Relaxed structures: Al0.6875Ga0.3125As0.875Sb0.125/In0.0625Al0.4375Ga0.5P on GaAs(001)

Each layer is strained to the substrate's lattice, and an alloy is one quasirandom cell.

A superlattice of the two layers (Al30As21Ga16In2P24Sb3), relaxed in r2SCAN:
96
Lattice="7.9917 0 0 0 7.9917 0 0 0 33.2841" pbc="T T T"
Al 0.096 3.992 0.665
Al 0.005 0.005 0.758
Al 3.986 0.003 0.781
Ga 3.917 3.995 0.751
As 1.987 0.004 2.203
As 6 0.006 2.194
As 1.973 3.993 2.216
Sb 6.02 3.991 2.222
Al 1.989 1.992 3.642
Al 1.981 6 3.627
Al 5.994 1.894 3.735
Al 6.004 6.098 3.715
As 0.019 1.978 5.115
As 3.969 1.982 5.102
As 0.018 6.014 5.109
As 3.972 6.01 5.057
Al 3.995 4.018 6.479
Ga 7.989 3.996 6.526
Al 0.011 7.991 6.547
Al 3.98 7.969 6.505
As 2.018 4.017 7.928
As 5.969 4.02 7.929
As 2.014 7.971 7.924
As 5.973 7.967 7.927
Ga 2.068 1.983 9.294
Ga 5.909 1.998 9.312
Ga 2 6.012 9.375
Al 5.991 5.996 9.395
Sb 0.007 1.984 10.831
As 3.974 1.966 10.796
As 0.012 6.025 10.817
As 3.983 6.019 10.806
Ga 3.922 3.992 12.162
Al 0.116 4.111 12.297
Al 3.988 7.985 12.286
Al 0.004 7.894 12.393
As 2.061 4.012 13.743
Sb 5.956 4.007 13.738
As 2.027 7.973 13.773
As 5.963 7.967 13.77
Al 2.027 2.005 15.169
Al 2.053 5.983 15.202
Al 5.971 1.907 15.259
Al 5.944 6.072 15.297
As 0.024 2.081 16.568
As 0.024 5.904 16.569
As 3.977 1.979 16.68
As 3.973 6.009 16.726
Ga 3.975 0.008 18.147
Al 0.002 3.994 18.082
Al 3.996 3.984 18.11
In 0.03 7.988 18.103
P 1.993 3.99 19.432
P 6.001 3.99 19.423
P 5.912 0.004 19.506
P 2.09 0.003 19.559
Al 2.008 2.019 20.8
Al 5.985 2.01 20.785
Al 2.01 5.97 20.789
Ga 5.98 5.982 20.778
P 4 2.012 22.103
P 7.989 1.999 22.093
P 3.999 5.978 22.103
P 7.988 5.991 22.087
Ga 4.001 3.997 23.413
Al 7.99 3.998 23.413
Ga 0 7.988 23.413
Ga 3.998 7.989 23.412
P 2.013 3.998 24.715
P 5.982 3.997 24.712
P 2 7.991 24.74
P 5.994 7.991 24.736
Al 2.015 2.013 26.042
Ga 5.979 2.013 26.036
Ga 2.014 5.982 26.042
Ga 5.978 5.98 26.038
P 7.99 2.097 27.308
P 7.989 5.9 27.312
P 4.002 1.999 27.386
P 4.001 5.993 27.39
In 7.98 0.001 28.717
Al 3.999 3.996 28.718
Al 7.988 3.999 28.717
Ga 4.007 7.99 28.711
P 2 3.997 30.042
P 2.101 -0.001 30.099
P 5.892 0.002 30.14
P 5.99 3.999 30.052
Al 2.022 1.996 31.369
Al 5.968 2.019 31.41
Al 2.02 5.996 31.37
Ga 5.965 5.978 31.411
P 0.019 1.976 32.671
P 3.974 2.003 32.73
P 0.019 6.017 32.682
P 3.972 5.99 32.737
